Relaxed structures: I41/a SrZnF4(101) on P63/mmc MoS2(0001)

2 cells of SrZnF4(101) on 8 of MoS2(0001), with [010] along [1-100]; the film is strained by +1.3% and −0.5% in the plane and −0.3% along its normal. The learned potential PET-MAD placed the film on the substrate, for up to three pairs of terminations. DFT then relaxed up to 6 Å on each side of the interface, with the rest of the substrate held and the rest of the film rigid, and the same atoms of each slab alone.

The interface (64 F, 32 Mo, 64 S, 16 Sr and 16 Zn atoms), relaxed in r2SCAN+rVV10:
192
Lattice="0 5.4989 0 -12.6991 0 0 0 0 56" pbc="T T F"
S -11.113 0.918 6.72
S -7.938 0.918 6.72
S -4.763 0.918 6.72
S -1.589 0.918 6.72
S -9.525 3.667 6.72
S -6.351 3.667 6.72
S -3.176 3.667 6.72
S -0.001 3.667 6.72
Mo -9.527 1.833 8.276
Mo -6.352 1.833 8.276
Mo -3.177 1.833 8.276
Mo -0.002 1.833 8.276
Mo -11.114 4.583 8.276
Mo -7.939 4.583 8.276
Mo -4.764 4.583 8.276
Mo -1.59 4.583 8.276
S -11.114 0.918 9.831
S -7.939 0.918 9.831
S -4.764 0.918 9.831
S -1.589 0.918 9.831
S -9.526 3.668 9.831
S -6.352 3.668 9.831
S -3.177 3.668 9.831
S -0.002 3.668 9.831
S -9.524 1.833 12.881
S -6.349 1.833 12.881
S -3.175 1.833 12.881
S 0 1.833 12.881
S -11.112 4.582 12.881
S -7.937 4.582 12.881
S -4.762 4.582 12.881
S -1.587 4.582 12.881
Mo -11.112 0.916 14.437
Mo -7.937 0.916 14.437
Mo -4.762 0.916 14.437
Mo -1.587 0.916 14.437
Mo -9.524 3.666 14.437
Mo -6.349 3.666 14.437
Mo -3.175 3.666 14.437
Mo 0 3.666 14.437
S -9.524 1.833 15.992
S -6.349 1.833 15.992
S -3.175 1.833 15.992
S 0 1.833 15.992
S -11.112 4.582 15.992
S -7.937 4.582 15.992
S -4.762 4.582 15.992
S -1.587 4.582 15.992
S -11.112 0.916 19.082
S -7.937 0.916 19.082
S -4.762 0.916 19.082
S -1.587 0.916 19.082
S -9.524 3.666 19.082
S -6.349 3.666 19.082
S -3.175 3.666 19.082
S 0 3.666 19.082
Mo -9.524 1.833 20.638
Mo -6.349 1.833 20.638
Mo -3.175 1.833 20.638
Mo 0 1.833 20.638
Mo -11.112 4.582 20.638
Mo -7.937 4.582 20.638
Mo -4.762 4.582 20.638
Mo -1.587 4.582 20.638
S -11.112 0.916 22.194
S -7.937 0.916 22.194
S -4.762 0.916 22.194
S -1.587 0.916 22.194
S -9.524 3.666 22.194
S -6.349 3.666 22.194
S -3.175 3.666 22.194
S 0 3.666 22.194
S -9.535 1.83 25.23
S -6.338 1.837 25.233
S -7.93 4.575 25.224
S -4.75 4.593 25.243
S -3.164 1.841 25.269
S -0.009 1.834 25.263
S -11.113 4.578 25.26
S -1.575 4.594 25.271
Mo -11.111 0.921 26.805
Mo -7.937 0.912 26.769
Mo -4.766 0.918 26.804
Mo -1.581 0.923 26.836
Mo -12.694 3.656 26.822
Mo -9.504 3.657 26.793
Mo -6.342 3.674 26.789
Mo -3.176 3.685 26.811
S -9.513 1.818 28.336
S -6.369 1.835 28.338
S -7.92 4.595 28.337
S -12.688 1.831 28.384
S -3.196 1.865 28.363
S -11.076 4.577 28.355
S -4.771 4.589 28.363
S -1.574 4.575 28.372
F -2.868 0.246 30.654
F -9.048 3.329 30.672
Zn -10.564 4.448 30.929
Zn -4.155 1.578 31.04
F -5.6 2.921 31.132
F -12.103 0.215 31.153
F -5.615 0.368 31.432
F -11.908 3.148 31.431
F -9.59 0.303 31.926
Sr -7.646 1.722 31.913
Sr -1.295 4.407 31.968
F -3.165 2.861 32.098
Sr -11.374 1.56 33.159
Sr -5.027 4.292 33.152
F -2.972 0.155 33.298
F -9.311 2.902 33.3
F -7.312 5.256 33.514
F -0.922 2.519 33.591
F -6.49 2.487 33.939
F -0.143 5.248 33.956
Zn -2.419 1.644 34.383
Zn -8.76 4.384 34.385
F -10.099 0.193 34.803
F -3.771 2.931 34.831
F -4.962 0.162 35.217
F -11.284 2.93 35.227
Zn -6.129 1.619 35.629
Zn -12.478 4.364 35.633
F -2.114 0.724 36.041
F -8.463 3.473 36.041
F -7.639 0.736 36.432
F -1.29 3.485 36.432
Sr -9.921 1.629 36.834
Sr -3.572 4.378 36.834
F -12.018 0.261 36.862
F -5.669 3.011 36.862
F -5.236 0.256 38.021
F -11.585 3.005 38.021
Sr -0.985 1.633 38.051
Sr -7.334 4.382 38.051
F -3.268 2.525 38.453
F -9.617 5.274 38.453
F -8.794 2.537 38.847
F -2.445 5.287 38.847
Zn -4.752 1.627 39.274
Zn -11.101 4.376 39.274
F -12.373 0.264 39.681
F -6.023 3.013 39.681
F -7.181 0.246 40.1
F -0.832 2.995 40.1
Zn -8.447 1.635 40.509
Zn -2.098 4.384 40.509
F -4.41 0.724 40.937
F -10.76 3.473 40.937
F -9.935 0.736 41.328
F -3.586 3.485 41.328
Sr -12.218 1.629 41.73
Sr -5.868 4.378 41.73
F -1.615 0.261 41.757
F -7.965 3.011 41.757
F -7.532 0.256 42.916
Sr -3.281 1.633 42.947
F -1.182 3.005 42.916
Sr -9.63 4.382 42.947
F -5.564 2.525 43.349
F -11.913 5.274 43.349
F -11.09 2.537 43.742
F -4.741 5.287 43.742
Zn -7.048 1.627 44.17
Zn -0.698 4.376 44.17
F -1.947 0.285 44.54
F -8.297 3.034 44.54
F -9.482 0.302 44.941
F -3.132 3.052 44.941
Zn -10.889 1.551 45.386
Zn -4.54 4.301 45.386
F -6.644 0.669 45.806
F -0.294 3.418 45.806
F -12.368 0.635 46.147
F -6.019 3.385 46.147
Sr -1.887 1.697 46.582
Sr -8.237 4.446 46.582
F -3.837 0.101 46.665
F -10.186 2.85 46.665
F -10.168 0.206 47.643
F -3.818 2.955 47.643
Sr -5.68 1.481 47.932
Sr -12.03 4.231 47.932
F -1.376 0.142 48.306
F -7.726 2.891 48.306
F -7.758 0.378 48.538
Zn -9.265 1.716 48.501
F -1.409 3.128 48.538
Zn -2.916 4.466 48.501
F -10.673 2.685 49.286
F -4.324 5.435 49.286

The strained slab of I41/a SrZnF4(101) alone (64 F, 16 Sr and 16 Zn atoms), relaxed in r2SCAN+rVV10:
96
Lattice="0 5.4989 0 -12.6991 0 0 0 0 32" pbc="T T F"
F -2.538 0.56 6.617
F -8.887 3.309 6.617
F -11.791 0.116 7.37
Zn -3.938 1.539 7.395
F -5.441 2.865 7.369
Zn -10.287 4.288 7.396
F -5.463 0.353 7.583
F -11.813 3.102 7.583
Sr -7.517 1.761 7.972
Sr -1.167 4.511 7.972
F -9.382 0.29 8.256
F -3.032 3.04 8.255
F -2.998 0.39 9.231
F -9.348 3.139 9.231
Sr -11.311 1.555 9.314
Sr -4.961 4.304 9.314
F -0.831 2.611 9.736
F -7.181 5.36 9.736
F -6.552 2.585 10.09
F -0.203 5.335 10.09
Zn -2.314 1.705 10.505
Zn -8.664 4.455 10.505
F -10.069 0.202 10.956
F -3.719 2.952 10.956
F -4.882 0.232 11.333
F -11.232 2.982 11.333
Zn -6.12 1.635 11.729
Zn -12.47 4.384 11.729
F -2.101 0.743 12.151
F -8.451 3.492 12.151
F -7.627 0.755 12.542
F -1.277 3.504 12.542
Sr -9.909 1.647 12.944
Sr -3.559 4.397 12.944
F -12.006 0.28 12.972
F -5.656 3.03 12.972
F -5.223 0.274 14.131
F -11.572 3.024 14.131
Sr -0.972 1.652 14.161
Sr -7.322 4.401 14.161
F -3.255 2.544 14.563
F -9.604 5.293 14.563
F -8.781 2.556 14.957
F -2.432 5.305 14.957
Zn -4.739 1.646 15.384
Zn -11.088 4.395 15.384
F -12.36 0.282 15.791
F -6.01 3.032 15.791
F -7.168 0.265 16.21
F -0.819 3.014 16.21
Zn -8.435 1.653 16.619
Zn -2.085 4.403 16.619
F -4.397 0.743 17.047
F -10.747 3.492 17.047
F -9.923 0.755 17.438
F -3.573 3.504 17.438
Sr -12.205 1.647 17.84
Sr -5.856 4.397 17.84
F -1.603 0.28 17.867
F -7.952 3.03 17.867
F -7.519 0.274 19.026
F -1.17 3.024 19.026
Sr -3.268 1.652 19.056
Sr -9.618 4.401 19.056
F -5.551 2.544 19.459
F -11.901 5.293 19.459
F -11.078 2.556 19.852
F -4.728 5.305 19.852
Zn -7.035 1.646 20.28
Zn -0.686 4.395 20.28
F -1.935 0.304 20.65
F -8.284 3.053 20.65
F -9.469 0.321 21.051
F -3.12 3.071 21.051
Zn -10.877 1.57 21.496
Zn -4.527 4.319 21.496
F -6.631 0.688 21.916
F -0.282 3.437 21.916
F -12.355 0.654 22.257
F -6.006 3.404 22.257
Sr -1.875 1.716 22.692
Sr -8.224 4.465 22.692
F -3.824 0.12 22.775
F -10.174 2.869 22.775
F -10.155 0.225 23.753
F -3.805 2.974 23.753
Sr -5.668 1.5 24.042
Sr -12.017 4.25 24.042
F -1.364 0.161 24.416
F -7.713 2.91 24.416
F -7.746 0.397 24.648
Zn -9.253 1.735 24.611
F -1.396 3.146 24.648
Zn -2.903 4.485 24.611
F -10.661 2.704 25.396
F -4.311 5.454 25.396
